Relaxed crystal structures

CsKS (P4/nmm), relaxed in r2SCAN+rVV10:
{"group": "P4/nmm", "origin": 2, "cell": {"a": 5.06, "c": 8.189}, "sites": [["Cs", "2c", 0.25, 0.25, 0.3613], ["K", "2a", 0.75, 0.25, 0], ["S", "2c", 0.25, 0.25, 0.776]]}

NaLiTe (P4/nmm), relaxed in r2SCAN+rVV10:
{"group": "P4/nmm", "origin": 2, "cell": {"a": 4.496, "c": 7.298}, "sites": [["Na", "2c", 0.25, 0.25, 0.3452], ["Li", "2a", 0.75, 0.25, 0], ["Te", "2c", 0.25, 0.25, 0.773]]}

CsRbSe (P4/nmm), relaxed in r2SCAN+rVV10:
{"group": "P4/nmm", "origin": 2, "cell": {"a": 5.311, "c": 8.772}, "sites": [["Cs", "2c", 0.25, 0.25, 0.3636], ["Rb", "2a", 0.75, 0.25, 0], ["Se", "2c", 0.25, 0.25, 0.7624]]}
